Relaxed surfaces of HgMg3Te4 (I-42m)

Miller indices refer to the conventional cell with roughly a = 6.5 Å, c = 12.9 Å. A slab's termination, or an adsorbate's site, needn't be the most stable one. Unless it was free, the lattice is the bulk crystal's, which may come from another functional.

A (110) slab (3 Hg, 9 Mg and 12 Te atoms), relaxed in r2SCAN+rVV10 with the first 8 atoms held:
24
Lattice="7.9137 0 0 -2.6383 7.4609 0 0 0 25.7762" pbc="T T F"
Te 3.975 2.785 11.729
Mg 3.957 0 11.763
Mg -1.319 3.73 11.763
Te -1.301 6.515 11.797
Mg 0 0 14.047
Te -0.038 2.783 14.047
Hg 2.638 3.73 14.047
Te 2.639 6.569 14.047
Te -1.396 6.583 6.92
Te 3.837 2.882 7.042
Mg 3.596 0.264 7.726
Mg 6.225 3.983 7.726
Mg 2.662 3.713 9.404
Hg -2.518 7.376 9.351
Te 0.023 2.797 9.511
Te 2.646 6.506 9.511
Te 4.032 2.744 16.326
Te -1.268 6.492 16.253
Mg -1.262 3.706 16.413
Mg 1.361 7.415 16.413
Hg 7.503 0.29 18.009
Mg 2.307 3.964 18.048
Te -0.097 2.916 18.796
Te 2.494 6.58 18.796

A (102) slab (5 Hg, 15 Mg and 20 Te atoms), relaxed in r2SCAN+rVV10:
40
Lattice="6.4612 0 0 0 18.2756 0 0 0 23.5242" pbc="T T F"
Te 1.607 9.139 6.919
Te 1.542 4.611 6.998
Te 1.551 18.238 7.005
Te 1.564 13.705 7.055
Mg 2.894 6.866 7.72
Mg 2.881 11.423 7.707
Hg 2.81 2.29 7.789
Mg 2.878 15.977 7.761
Mg 0.138 0.002 9.382
Mg 0.106 4.592 9.367
Hg 0.303 9.154 9.39
Mg 0.12 13.681 9.41
Te 5.006 2.287 9.523
Te 4.975 6.878 9.491
Te 4.958 11.409 9.492
Te 5.004 15.988 9.478
Te 1.744 4.579 11.675
Te 1.666 0.053 11.753
Mg 3.362 2.29 11.757
Mg 3.379 6.854 11.762
Te 1.744 9.129 11.849
Mg 3.362 11.418 11.768
Te 1.666 13.655 11.772
Hg 3.301 15.992 11.762
Te 4.958 2.299 14.032
Te 4.975 6.83 14.033
Te 5.006 11.421 14.001
Te 5.004 15.995 14.046
Mg 0.12 0.027 14.114
Hg 0.303 4.554 14.135
Mg 0.138 13.706 14.142
Mg 0.106 9.116 14.157
Hg 2.81 11.418 15.735
Mg 2.881 2.285 15.817
Mg 2.894 6.842 15.804
Mg 2.878 16.007 15.763
Te 1.564 0.003 16.469
Te 1.542 9.097 16.526
Te 1.551 13.745 16.519
Te 1.607 4.569 16.606

A (101) slab (6 Hg, 18 Mg and 24 Te atoms), relaxed in r2SCAN+rVV10 with the first 26 atoms held:
48
Lattice="7.9137 0 0 -2.6383 11.7967 0 0 0 31.6575" pbc="T T F"
Te 6.576 5.88 11.474
Te 1.3 11.778 11.474
Mg 3.957 5.308 12.228
Mg -1.319 11.207 12.228
Te 0.038 1.779 12.939
Te 2.676 7.677 12.939
Hg 5.276 1.18 13.673
Hg 0 7.078 13.673
Te 3.938 3.574 14.407
Te -1.338 9.472 14.407
Mg 1.319 2.949 15.118
Mg 3.957 8.847 15.118
Te -0.001 5.282 15.872
Te 2.637 11.181 15.872
Mg 5.276 4.719 16.563
Mg 0 10.617 16.563
Te 1.301 1.161 17.253
Te 3.938 7.06 17.253
Mg 6.595 0.59 18.007
Mg 1.319 6.488 18.007
Te 5.314 2.958 18.718
Te 0.038 8.857 18.718
Hg 2.638 2.359 19.452
Hg 5.276 8.257 19.452
Te 1.301 4.753 20.186
Te 3.938 10.652 20.186
Te 3.01 0.03 7.116
Hg 0.732 1.022 7.99
Te 6.632 2.747 8.413
Te 1.292 8.564 8.415
Mg 4.261 1.439 9.074
Hg 2.077 6.124 9.13
Mg -1.007 8.129 9.876
Te 5.224 10.218 10.011
Te 2.746 3.759 10.212
Mg -0.043 3.463 10.754
Mg 2.682 9.471 10.756
Mg 1.291 10.012 20.851
Mg 6.615 3.995 20.996
Te 5.24 6.432 21.686
Te 3.21 0.739 21.77
Mg 2.497 6.511 21.915
Mg 5.909 0.074 22.74
Mg -1.508 8.533 23.078
Te 1.242 8.531 23.193
Mg 0.987 0.719 23.324
Te 6.93 2.585 23.305
Te 5.003 10.392 24.445

A (001) slab (4 Hg, 12 Mg and 16 Te atoms), relaxed in r2SCAN+rVV10 with the first 12 atoms held:
32
Lattice="9.1376 0 0 0 9.1376 0 0 0 27.2432" pbc="T T F"
Te 0 2.319 11.983
Te 4.569 2.25 11.983
Te 0 6.819 11.983
Te 4.569 6.887 11.983
Hg 0 0 13.622
Mg 4.569 0 13.622
Mg 0 4.569 13.622
Hg 4.569 4.569 13.622
Te 2.319 0 15.26
Te 6.819 0 15.26
Te 2.25 4.569 15.26
Te 6.887 4.569 15.26
Hg 4.569 0 5.718
Te 3.169 4.569 8.667
Te 5.969 4.569 8.667
Te 2.351 0 8.774
Te 6.787 0 8.774
Mg 0 0 10.024
Mg 2.461 2.309 10.261
Mg 6.676 2.309 10.261
Mg 2.461 6.829 10.261
Mg 6.676 6.829 10.261
Mg 2.262 2.162 16.946
Mg 6.875 2.162 16.946
Mg 2.262 6.975 16.946
Mg 6.875 6.975 16.946
Mg 4.569 4.569 17.247
Te 4.569 2.195 18.441
Te 4.569 6.942 18.441
Te 0 1.955 18.589
Te 0 7.182 18.589
Hg 0 4.569 18.691
